Relaxed surfaces of MnCu3Ta2Rb6Se4S8 (Fddd)

Miller indices refer to the conventional cell with roughly a = 5.7 Å, b = 41.0 Å, c = 23.9 Å. A slab's termination, or an adsorbate's site, needn't be the most stable one. Unless it was free, the lattice is the bulk crystal's, which may come from another functional.

A (001) slab (6 Cu, 2 Mn, 12 Rb, 16 S, 8 Se and 4 Ta atoms, net moment 4 μB), relaxed in r2SCAN:
48
Lattice="5.6358 0 0 -2.8179 20.5252 0 0 0 25.3317" pbc="T T F"
Rb 0.704 5.131 8.127
Rb 3.523 11.942 8.112
Rb 0.704 18.845 8.112
Se 0.787 14.084 8.324
Se -2.196 16.704 8.324
S 0.728 0.396 8.39
S 3.481 3.042 8.394
S 3.563 7.221 8.394
S 0.681 9.867 8.39
Ta 2.105 1.717 9.647
Ta -0.696 8.546 9.647
Mn 2.113 15.394 9.613
Cu 4.923 1.718 9.68
Cu 2.121 8.545 9.68
Cu -0.704 15.394 9.657
S 3.459 0.408 10.948
S 3.585 9.855 10.948
S 0.751 3.024 10.953
S 0.658 7.239 10.953
Se 3.42 14.087 10.955
Se 0.807 16.701 10.955
Rb 3.522 5.131 11.365
Rb 0.706 11.96 11.403
Rb -2.115 18.828 11.403
Rb 2.115 1.697 13.929
Rb -0.706 8.566 13.929
Rb 2.113 15.394 13.966
Se 4.829 3.824 14.377
Se 2.216 6.438 14.377
S 2.05 10.67 14.384
S -0.658 13.286 14.378
S -0.751 17.502 14.378
S 2.177 20.117 14.384
Cu 0.704 5.131 15.674
Mn 3.522 5.131 15.719
Ta 0.696 11.979 15.684
Cu 3.514 11.98 15.652
Ta -2.105 18.808 15.684
Cu 0.712 18.808 15.652
S -0.681 10.658 16.941
S 2.073 13.305 16.938
S 2.154 17.483 16.938
S -0.728 20.13 16.941
Se 2.196 3.821 17.008
Se -0.787 6.441 17.008
Rb 4.932 1.68 17.22
Rb 2.113 8.583 17.22
Rb -0.704 15.394 17.205

A (031) slab (12 Cu, 4 Mn, 24 Rb, 32 S, 16 Se and 8 Ta atoms, net moment 8 μB), relaxed in r2SCAN:
96
Lattice="5.6358 0 0 0 41.4293 0 0 0 26.1337" pbc="T T F"
Rb 4.784 3.301 8.22
Rb 4.743 17.012 8.196
Se 0.633 20.3 8.244
Rb 0.852 24.015 8.22
Rb 0.893 37.727 8.196
Se 5.002 41.015 8.244
S 0.839 6.47 8.334
Rb 1.004 10.194 8.263
S 4.797 27.185 8.334
Rb 4.632 30.908 8.263
S 4.914 13.331 8.352
S 0.722 34.046 8.352
Se 1.973 1.924 9.526
S 3.758 8.817 9.528
S 1.992 15.692 9.54
Se 3.663 22.639 9.526
S 1.877 29.532 9.528
S 3.644 36.407 9.54
Mn 0.654 0.141 10.028
Cu 3.491 0.126 9.995
Cu 2.145 20.841 9.995
Mn 4.982 20.855 10.028
Ta 5.106 7.046 10.061
Cu 2.285 7.056 10.071
Ta 0.644 13.923 10.08
Cu 3.463 13.93 10.086
Ta 0.53 27.761 10.061
Cu 3.35 27.771 10.071
Cu 2.173 34.645 10.086
Ta 4.992 34.638 10.08
Se 3.656 19.107 10.649
Se 1.98 39.822 10.649
S 3.73 5.321 10.681
S 2.019 12.204 10.717
S 1.906 26.035 10.681
S 3.617 32.919 10.717
Se 4.967 0.714 11.784
S 0.826 7.607 11.817
S 4.921 14.49 11.827
Se 0.669 21.428 11.784
S 4.81 28.322 11.817
S 0.715 35.205 11.827
Rb 4.862 10.787 12.244
Rb 0.771 17.688 12.231
Rb 0.774 31.502 12.244
Rb 4.865 38.403 12.231
Rb 0.885 3.927 12.254
Rb 4.75 24.641 12.254
Rb 2.044 0.01 13.89
Rb 3.703 6.871 13.879
Rb 2.047 13.824 13.902
Rb 3.592 20.725 13.89
Rb 1.932 27.585 13.879
Rb 3.589 34.539 13.902
S 3.644 3.19 14.316
Se 2.149 10.084 14.349
S 3.533 17.022 14.306
S 1.992 23.905 14.316
Se 3.487 30.798 14.349
S 2.103 37.736 14.306
S 0.799 19.308 15.417
S 4.837 40.022 15.417
S 0.912 5.477 15.453
Se 4.798 12.405 15.484
S 4.724 26.191 15.453
Se 0.838 33.119 15.484
Cu 4.991 17.582 16.048
Cu 0.645 38.296 16.048
Cu 5.103 3.741 16.063
Ta 2.288 3.751 16.073
Cu 0.673 10.671 16.139
Mn 3.472 10.657 16.105
Ta 2.174 17.589 16.054
Cu 0.533 24.456 16.063
Ta 3.348 24.466 16.073
Mn 2.164 31.371 16.105
Cu 4.963 31.386 16.139
Ta 3.462 38.304 16.054
S 0.94 1.98 16.606
Se 4.791 8.873 16.607
S 0.826 15.82 16.594
S 4.695 22.695 16.606
Se 0.845 29.588 16.607
S 4.81 36.534 16.594
S 3.657 4.327 17.8
S 3.54 18.181 17.781
S 1.979 25.042 17.8
S 2.096 38.896 17.781
Rb 3.822 0.604 17.87
Rb 1.966 7.497 17.914
Se 2.184 11.212 17.89
Rb 3.71 14.5 17.937
Rb 1.814 21.318 17.87
Rb 3.67 28.211 17.914
Se 3.451 31.927 17.89
Rb 1.925 35.215 17.937

A (012) slab (12 Cu, 4 Mn, 24 Rb, 32 S, 16 Se and 8 Ta atoms, net moment 8 μB), relaxed in r2SCAN with the first 44 atoms held:
96
Lattice="5.6358 0 0 -2.8179 42.7672 0 0 0 29.6543" pbc="T T F"
S 2.068 22.361 12.34
Ta -0.704 38.846 12.428
Cu 2.113 38.844 12.429
Se -0.798 12.553 12.497
Rb 2.114 10.397 12.704
S -2.159 33.171 12.743
S -0.659 19.85 13.069
Rb 0.705 42.594 13.121
S -2.068 40.461 13.294
Cu 0.704 14.178 13.388
Mn 3.522 14.178 13.388
S 0.75 30.663 13.481
S 4.977 8.506 13.707
Rb 3.523 28.529 13.654
S 0.659 37.953 14.032
Rb 2.114 17.96 14.072
Se -0.798 15.804 14.279
Cu -0.704 32.28 14.347
Ta 2.113 32.278 14.348
S 2.068 5.996 14.436
Se 0.611 26.601 14.641
Rb 4.931 3.86 14.666
Se 2.207 13.288 15.014
Rb -2.113 36.03 14.989
S 0.75 33.894 15.219
Ta 0.704 7.612 15.307
Cu 3.522 7.61 15.307
Se 3.616 24.086 15.376
S 2.159 1.936 15.622
Rb 0.704 21.93 15.583
S 3.477 31.383 15.947
Rb -0.705 11.36 16
S 2.068 9.227 16.173
Mn -0.704 25.711 16.266
Cu 2.113 25.711 16.266
S 2.068 42.196 16.36
Rb -0.705 40.062 16.533
S 3.477 20.039 16.586
S 4.977 6.719 16.911
Rb 0.704 29.493 16.95
Cu 0.704 1.045 17.226
Ta 3.522 1.043 17.226
Se 3.616 27.337 17.157
S 0.75 17.529 17.314
S 2.108 28.14 8.055
S -0.748 25.637 8.805
Se 0.623 3.42 8.93
Rb 2.087 23.63 9.012
Ta 3.503 27.268 9.609
Se 3.603 0.962 9.686
Cu 0.685 27.269 9.661
S -0.665 21.647 9.876
Rb -2.088 41.726 9.965
Rb 1.942 30.66 10.249
Mn 4.942 2.584 10.532
S -0.804 28.906 10.526
Cu 2.108 2.596 10.581
S 2.081 19.111 10.627
S 0.666 39.737 10.837
Rb -0.718 17.083 10.925
Rb 0.825 5.995 11.228
S 2.163 26.388 11.257
Se 3.64 4.235 11.454
Ta 0.707 20.74 11.458
Cu 3.522 20.749 11.479
S -2.071 37.201 11.595
Se 2.207 15.056 11.76
Rb 0.745 35.286 11.947
Rb -0.702 24.487 12.116
Se 0.607 1.733 12.223
Se 2.211 38.157 17.432
Rb 3.519 15.403 17.538
Rb 2.073 4.604 17.707
Se 0.611 24.834 17.894
S 4.888 2.688 18.059
Cu -0.704 19.14 18.175
Ta 2.111 19.15 18.196
Se -0.822 35.655 18.2
S 0.655 13.502 18.397
Rb 1.993 33.894 18.426
Rb 3.536 22.806 18.729
S 2.152 0.152 18.817
S 0.737 20.779 19.027
S 3.622 10.984 19.128
Mn -2.124 37.306 19.123
Cu 0.71 37.294 19.073
Rb 0.876 9.229 19.406
Rb 2.088 40.931 19.689
S 3.483 18.243 19.778
Ta -0.685 12.621 20.045
Cu 2.133 12.621 19.994
Se -0.785 38.928 19.969
Rb 0.731 16.26 20.643
Se 2.195 36.47 20.725
S 3.565 14.253 20.849
S 0.71 11.75 21.599

A (021) slab (12 Cu, 4 Mn, 24 Rb, 32 S, 16 Se and 8 Ta atoms, net moment 8 μB), relaxed in r2SCAN with the first 62 atoms held:
96
Lattice="5.6358 0 0 -2.8179 31.5735 0 0 0 33.8584" pbc="T T F"
S -0.75 12.438 12.221
Rb 3.522 20.885 12.165
Cu 0.704 10.611 12.381
Ta 3.522 10.613 12.38
S -0.75 8.783 12.535
Rb 3.522 0.291 12.577
Se 3.429 3.975 12.928
Se 2.207 24.031 13.132
S 0.75 19.223 13.526
Rb 2.114 27.714 13.484
Cu -0.704 17.394 13.679
Ta 2.113 17.393 13.681
S 0.75 15.567 13.839
Rb 2.113 7.121 13.895
S 2.159 10.743 14.211
S -2.159 30.831 14.451
Rb 0.705 2.901 14.809
Se -0.798 26.023 14.836
Mn -2.113 24.175 14.98
Cu 0.704 24.175 14.98
Se -0.798 22.327 15.123
Rb 3.523 13.876 15.15
S 3.477 17.519 15.509
S 4.977 6.034 15.748
S 3.568 1.209 16.121
Rb -0.704 9.656 16.064
Cu -0.704 30.956 16.28
Ta 2.113 30.957 16.279
S 0.75 29.128 16.434
Rb 2.114 20.636 16.476
Se 2.207 24.32 16.827
Se 0.611 12.802 17.031
S 2.068 7.993 17.425
Rb 0.704 16.485 17.383
Ta 0.704 6.164 17.58
Cu 3.522 6.165 17.578
S 2.068 4.338 17.738
Rb -2.113 27.465 17.795
S -2.159 31.087 18.11
S -0.659 19.602 18.35
Se 3.616 14.794 18.735
Rb -0.705 23.245 18.708
Mn -0.704 12.946 18.879
Cu 2.113 12.946 18.879
Rb 4.931 2.647 19.05
Se 3.616 11.098 19.022
S 4.977 6.29 19.408
S 0.659 26.378 19.647
S 2.068 21.554 20.02
Rb 0.704 30 19.963
Ta 0.704 19.728 20.178
Cu 3.522 19.727 20.179
S 2.068 17.898 20.333
Rb 0.704 9.407 20.375
Se 0.611 13.09 20.727
Se 2.207 1.572 20.93
Rb 2.114 5.256 21.282
S -2.068 28.338 21.324
Ta -0.704 26.508 21.479
Cu 2.113 26.51 21.477
S -2.068 24.683 21.637
Rb -0.704 16.236 21.694
S -0.681 28.592 8.047
Rb 1.972 0.445 8.452
Se 3.423 3.683 9.216
S 2.054 30.54 9.717
Rb 3.637 7.259 9.81
Ta 0.715 28.688 9.82
Cu -2.106 28.717 9.867
S 2.094 26.861 10.026
S 2.155 10.457 10.563
Se 0.814 5.698 10.959
Mn 2.124 3.838 11.068
Cu 4.919 3.851 11.057
Rb 1.991 14.018 11.144
Se 0.789 2.011 11.268
Rb -0.75 25.493 11.306
S -0.627 28.819 11.688
S 3.478 17.239 11.857
S -0.66 19.882 22.001
S 3.444 8.302 22.17
Se 4.847 3.537 22.591
Rb 3.568 11.628 22.552
Rb 0.827 23.103 22.714
Cu 0.717 1.697 22.802
Mn 3.512 1.71 22.79
Se 2.004 31.423 22.899
S 0.663 26.665 23.295
S 0.724 10.26 23.833
Cu -0.712 8.404 23.992
Ta 2.102 8.433 24.038
Rb -0.819 29.862 24.048
S 0.764 6.581 24.141
Se 2.213 1.865 24.643
Rb 3.664 5.102 25.407
S 3.499 8.529 25.812
